Relaxed surfaces of SrMgP2O7 (P21/c)

Miller indices refer to the conventional cell with roughly a = 5.3 Å, b = 8.3 Å, c = 13.7 Å, beta = 112.2°. A slab's termination, or an adsorbate's site, needn't be the most stable one. Unless it was free, the lattice is the bulk crystal's, which may come from another functional.

A (100) slab (12 Mg, 84 O, 24 P and 12 Sr atoms), relaxed in r2SCAN:
132
Lattice="8.2907 0 0 0 13.7468 0 0 0 30.0856" pbc="T T F"
Sr 1.521 3.14 7.914
Sr 2.624 10.013 7.914
O 2.458 5.289 8.258
O 1.688 12.162 8.258
O 3.614 2.335 8.492
O 0.531 9.208 8.492
O 0.89 0.755 8.872
O 3.255 7.629 8.872
O 7.527 2.976 8.953
O 4.909 9.849 8.953
P 2.418 6.395 9.271
O 0.867 6.858 9.296
P 1.727 13.268 9.271
O 3.278 13.731 9.296
Mg 7.238 0.922 9.514
Mg 5.198 7.796 9.514
P 3.892 1.425 9.655
O 5.483 5.859 9.674
P 0.253 8.298 9.655
O 6.953 12.733 9.674
O 5.354 1.197 9.948
O 7.082 8.071 9.948
O 1.192 3.656 10.329
O 2.953 10.529 10.329
P 8.006 3.337 10.358
P 4.43 10.21 10.358
O 2.748 5.984 10.717
O 1.398 12.858 10.717
O 7.319 4.631 10.929
O 5.117 11.505 10.929
O 3.212 1.891 10.958
P 5.813 5.228 10.991
O 0.933 8.764 10.958
P 6.623 12.102 10.991
Mg 2.941 3.984 11.193
Mg 1.205 10.857 11.193
O 7.702 2.129 11.261
O 4.734 9.002 11.261
O 4.931 4.039 11.355
O 7.505 10.912 11.355
O 5.899 6.219 12.146
O 6.537 13.093 12.146
Sr 5.442 1.819 12.52
Sr 6.994 8.692 12.52
Sr 1.39 1.034 12.579
Sr 2.756 7.907 12.579
O 2.542 3.445 13.105
O 1.603 10.318 13.105
O 3.613 0.54 13.668
O 0.532 7.413 13.668
O 3.344 5.703 13.89
O 0.801 12.576 13.89
Mg 5.387 5.787 14.023
Mg 7.049 12.66 14.023
O 7.33 1.036 14.057
O 5.107 7.91 14.057
P 2.478 4.483 14.215
O 0.939 4.973 14.167
P 1.667 11.357 14.215
O 3.206 11.846 14.167
O 5.542 3.78 14.47
O 6.894 10.654 14.47
P 0.288 6.332 14.707
P 3.858 13.206 14.707
O 7.119 6.04 14.957
O 5.317 12.913 14.957
O 1.171 1.698 15.128
O 2.974 8.571 15.128
P 8.003 1.405 15.379
P 4.433 8.279 15.379
O 2.749 3.957 15.615
O 1.396 10.831 15.615
O 7.351 2.765 15.919
P 5.813 3.254 15.871
O 5.085 9.638 15.919
P 6.624 10.128 15.871
O 0.961 6.701 16.029
O 3.184 13.575 16.029
Mg 2.903 1.951 16.062
Mg 1.242 8.824 16.062
O 4.947 2.035 16.196
O 7.489 8.908 16.196
O 7.759 0.325 16.418
O 4.678 7.198 16.418
O 5.748 4.293 16.981
O 6.688 11.167 16.981
Sr 6.901 6.704 17.506
Sr 5.535 13.577 17.506
Sr 2.848 5.919 17.566
Sr 1.297 12.792 17.566
O 2.392 1.519 17.939
O 1.753 8.392 17.939
O 3.36 3.699 18.731
O 0.785 10.572 18.731
O 0.588 5.609 18.824
O 3.557 12.482 18.824
Mg 5.35 3.754 18.892
Mg 7.086 10.627 18.892
P 2.478 2.509 19.095
O 5.078 5.847 19.127
P 1.668 9.383 19.095
O 7.358 12.721 19.127
O 0.972 3.106 19.156
O 3.174 9.98 19.156
O 5.543 1.753 19.369
O 6.893 8.627 19.369
P 0.285 4.401 19.728
P 3.86 11.274 19.728
O 7.099 4.082 19.757
O 5.337 10.955 19.757
O 2.936 6.54 20.138
O 1.209 13.414 20.138
O 2.808 1.878 20.412
P 4.399 6.313 20.43
O 1.338 8.752 20.412
P 8.037 13.186 20.43
Mg 1.053 6.816 20.572
Mg 3.093 13.689 20.572
O 7.424 0.88 20.79
P 5.872 1.343 20.815
O 5.012 7.754 20.79
P 6.564 8.216 20.815
O 0.763 4.762 21.132
O 3.382 11.635 21.132
O 5.036 0.109 21.213
O 7.4 6.983 21.213
O 4.676 5.403 21.594
O 7.76 12.276 21.594
O 5.833 2.449 21.828
O 6.603 9.323 21.828
Sr 6.77 4.598 22.171
Sr 5.666 11.471 22.171

A (011) slab (8 Mg, 56 O, 16 P and 8 Sr atoms), relaxed in r2SCAN:
88
Lattice="5.3126 0 0 -0.1296 15.1936 0 0 0 30.137" pbc="T T F"
O 1.405 14.086 7.709
Sr 3.923 14.601 8.19
O 0.932 6.063 8.693
O 0.019 12.397 8.925
Mg 4.379 6.28 9.035
P 1.277 13.24 8.962
O 0.16 1.081 9.152
O 3.107 4.872 9.312
O 2.594 12.553 9.27
O 3.665 7.924 9.544
O 2.711 0.948 9.567
P 1.601 5.032 9.59
O 0.862 3.738 9.658
P 1.301 0.69 10.07
Mg 4.011 11.464 10.067
O 1.032 14.258 10.211
O 5.119 9.751 10.53
Sr 4.195 2.716 10.721
P 3.847 8.925 10.653
O 2.72 9.942 10.787
O 1.52 5.705 11.082
O 1.067 1.255 11.458
O 4.472 12.212 11.779
O 3.933 8.021 11.99
O 2.373 3.679 12.352
P 1.362 4.827 12.417
O 5.252 4.313 12.508
Sr 1.11 10.632 12.557
O 4.012 14.385 12.827
P 4.009 12.809 13.084
O 3.794 1.579 13.198
Mg 1.78 1.881 13.202
P 3.651 8.408 13.525
O 2.612 12.412 13.52
O 1.75 5.757 13.551
O 2.143 8.521 13.714
O 4.339 9.754 13.762
P 4.419 0.372 13.884
O 0.61 0.451 14.093
O 5.029 12.472 14.171
O 4.31 7.288 14.311
Sr 3.8 4.475 14.563
Mg 0.977 7.152 14.714
O 1.757 2.918 14.972
O 3.556 15.178 15.165
Mg 4.336 10.943 15.423
Sr 1.512 13.621 15.574
O 1.002 10.807 15.826
O 4.832 2.451 16.044
O 0.284 5.623 15.966
P 1.023 2.53 16.253
O 0.974 8.342 16.375
O 3.169 9.574 16.423
O 2.7 5.684 16.617
P 1.661 9.688 16.612
O 3.563 12.339 16.586
Mg 3.662 1.021 16.935
O 1.648 1.324 16.939
P 1.304 5.286 17.053
O 1.301 3.71 17.31
Sr 4.202 7.464 17.58
O 0.061 13.783 17.63
P 3.951 13.269 17.72
O 2.94 14.417 17.785
O 1.38 10.075 18.147
O 0.841 5.884 18.358
O 4.376 1.647 18.679
O 3.792 12.391 19.056
O 2.592 8.154 19.35
Sr 1.247 0.186 19.416
P 1.466 9.171 19.484
O 0.193 8.345 19.607
O 4.28 3.838 19.926
P 4.141 2.213 20.067
Mg 1.301 6.632 20.07
P 3.712 13.063 20.547
O 4.45 14.358 20.479
O 2.731 1.955 20.57
O 1.648 10.172 20.593
O 2.206 13.224 20.826
O 2.719 5.543 20.867
O 5.283 1.822 20.985
Mg 0.934 11.816 21.102
P 4.035 4.856 21.175
O -0.019 5.699 21.212
O 4.381 12.032 21.444
Sr 1.389 3.495 21.947
O 3.907 4.01 22.428

A (001) slab (4 Mg, 28 O, 8 P and 4 Sr atoms), relaxed in r2SCAN:
44
Lattice="5.3126 0 0 0 8.2907 0 0 0 27.7679" pbc="T T F"
O 2.007 7.21 7.26
O 4.988 7.689 8.108
Sr 3.658 5.818 8.189
P 1.146 7.931 8.266
O 1.516 1.079 8.53
O 1.613 4.689 9.252
Mg 1.847 2.679 9.487
O 3.827 2.81 9.643
O 1.566 7.143 9.723
P 1.104 5.727 10.286
O 4.899 5.63 10.41
P 4.442 2.569 11.001
O 0.651 2.662 11.064
O 4.074 1.043 11.374
O 1.813 5.615 11.63
O 3.792 3.43 12.085
Mg 3.752 5.46 12.107
O 4.453 7.226 12.648
P 4.089 0.389 12.838
O 2.717 0.616 13.445
Sr 1.627 2.918 13.508
O 5.162 1.074 13.687
O 3.001 5.219 14.081
O 0.134 4.761 14.323
Sr 1.224 7.063 14.26
P 4.075 4.534 14.93
O 3.71 3.08 15.12
Mg 4.411 1.315 15.66
O 4.372 7.575 15.683
O 1.037 1.469 16.138
O 4.09 5.189 16.394
O 2.199 6.807 16.704
P 3.721 6.714 16.767
O 3.265 1.485 17.358
P 1.747 1.581 17.481
O 1.285 2.998 18.045
O 4.336 6.955 18.125
Mg 1.004 6.824 18.281
O 1.238 0.543 18.516
O 1.335 5.224 19.238
P 1.705 3.785 19.501
Sr 4.505 1.673 19.578
O 3.175 3.544 19.66
O 0.844 3.065 20.507

A (10-4) slab (16 Mg, 112 O, 32 P and 16 Sr atoms), relaxed in r2SCAN with the first 80 atoms held:
176
Lattice="8.2907 0 0 0 20.5006 0 0 0 29.5281" pbc="T T F"
O 7.763 8.593 11.93
O 4.673 18.843 11.93
P 6.633 2.69 12.271
P 3.852 6.562 12.299
O 3.178 7.934 12.273
P 5.803 12.94 12.271
P 0.293 16.813 12.299
O 0.968 18.184 12.273
Mg 7.052 5.771 12.618
Mg 5.384 16.021 12.618
O 5.093 2.616 12.742
O 0.8 5.696 12.692
O 5.312 6.725 12.651
Sr 5.478 9.367 12.71
O 7.343 12.866 12.742
O 3.346 15.946 12.692
O 7.124 16.975 12.651
Sr 6.958 19.617 12.71
O 7.491 2.632 13.537
O 3.197 5.712 13.487
Sr 1.332 9.211 13.519
O 4.945 12.882 13.537
O 0.948 15.962 13.487
Sr 2.813 19.461 13.519
O 2.978 1.603 13.577
Mg 1.239 2.557 13.61
O 1.167 11.853 13.577
Mg 2.906 12.807 13.61
P 4.438 1.765 13.93
P 7.998 12.016 13.93
O 5.113 0.393 13.955
P 1.657 5.637 13.958
O 7.323 10.644 13.955
P 2.488 15.888 13.958
O 3.618 9.985 14.299
O 0.527 20.235 14.299
O 1.567 4.276 14.629
O 2.579 14.527 14.629
O 6.896 5.657 14.667
O 5.54 15.908 14.667
O 1.394 6.834 14.861
O 6.724 8.215 14.899
O 2.751 17.084 14.861
O 5.712 18.465 14.899
O 4.673 2.507 15.229
O 7.763 12.757 15.229
P 0.293 0.476 15.598
O 0.968 1.848 15.573
P 6.633 6.854 15.571
P 3.852 10.726 15.598
O 3.178 12.098 15.573
P 5.803 17.104 15.571
Mg 7.052 9.934 15.918
Mg 5.384 20.185 15.918
O 7.124 0.638 15.951
Sr 6.958 3.281 16.009
O 5.093 6.779 16.041
O 0.8 9.859 15.991
O 5.312 10.889 15.951
Sr 5.478 13.531 16.009
O 7.343 17.03 16.041
O 3.346 20.11 15.991
Sr 2.813 3.124 16.818
O 7.491 6.796 16.836
O 3.197 9.876 16.786
Sr 1.332 13.374 16.818
O 4.945 17.046 16.836
O 0.948 20.126 16.786
O 2.978 5.766 16.877
Mg 1.239 6.721 16.91
O 1.167 16.017 16.877
Mg 2.906 16.971 16.91
P 4.438 5.929 17.23
P 7.998 16.179 17.23
O 5.113 4.557 17.255
P 1.657 9.801 17.257
O 7.323 14.807 17.255
P 2.488 20.051 17.257
O 0.527 3.898 17.599
O 3.618 14.148 17.599
O 3.518 1.909 7.445
O 0.627 12.159 7.445
O 5.472 7.441 8.253
O 6.964 17.691 8.253
O 5.535 10.062 8.356
O 6.901 20.312 8.356
P 3.806 2.602 8.697
P 0.34 12.852 8.697
O 3.265 4.038 8.909
O 0.881 14.289 8.909
P 5.698 8.715 9.005
P 6.738 18.966 9.005
O 5.324 2.681 9.112
O 7.112 12.931 9.112
Mg 6.922 1.5 9.341
Mg 5.514 11.75 9.341
Sr 5.374 5.236 9.422
Sr 7.062 15.486 9.422
O 0.589 2.049 9.455
O 7.268 8.729 9.48
O 3.557 12.299 9.455
O 5.168 18.979 9.48
O 3.098 1.765 9.961
O 1.047 12.015 9.961
O 1.195 7.826 10.182
O 2.951 18.076 10.182
Sr 1.399 4.919 10.284
O 4.861 8.697 10.318
Sr 2.747 15.17 10.284
O 7.575 18.947 10.318
P 1.621 1.715 10.532
Mg 2.897 8.759 10.466
P 2.524 11.965 10.532
Mg 1.248 19.009 10.466
O 7.444 6.456 10.604
P 8.013 7.893 10.591
O 4.992 16.706 10.604
P 4.423 18.143 10.591
O 3.592 5.827 11.005
O 0.553 16.077 11.005
O 1.499 0.307 11.133
O 2.647 10.557 11.133
O 6.847 1.478 11.383
O 5.589 11.728 11.383
O 1.497 2.802 11.623
O 6.736 4.048 11.582
O 2.648 13.052 11.623
O 5.7 14.299 11.582
O 1.555 8.443 17.947
O 6.794 9.69 17.906
O 2.591 18.693 17.947
O 5.642 19.94 17.906
O 2.702 0.763 18.145
O 1.443 11.013 18.145
O 5.644 1.934 18.395
O 6.792 12.184 18.395
O 4.699 6.664 18.524
O 7.737 16.915 18.524
P 0.278 4.598 18.937
O 0.846 6.036 18.924
P 3.868 14.848 18.937
O 3.299 16.286 18.924
P 5.766 0.526 18.996
P 6.67 10.776 18.996
Mg 5.394 3.733 19.063
Mg 7.042 13.983 19.063
O 3.429 3.794 19.211
Sr 6.892 7.572 19.244
O 0.716 14.045 19.211
Sr 5.544 17.822 19.244
O 7.096 4.665 19.346
O 5.34 14.916 19.346
O 7.244 0.476 19.567
O 5.192 10.726 19.567
O 1.023 3.762 20.048
O 3.123 14.013 20.048
O 4.734 0.192 20.073
Sr 2.916 7.256 20.106
O 7.702 10.442 20.073
Sr 1.229 17.506 20.106
Mg 2.776 0.741 20.187
Mg 1.369 10.992 20.187
O 2.967 9.811 20.416
O 1.178 20.061 20.416
P 2.593 3.776 20.523
P 1.553 14.026 20.523
O 5.026 8.453 20.619
O 7.41 18.703 20.619
P 4.485 9.89 20.831
P 7.951 20.14 20.831
O 2.755 2.43 21.172
O 1.39 12.68 21.172
O 2.819 5.051 21.275
O 1.327 15.301 21.275
O 7.663 0.332 22.083
O 4.773 10.582 22.083
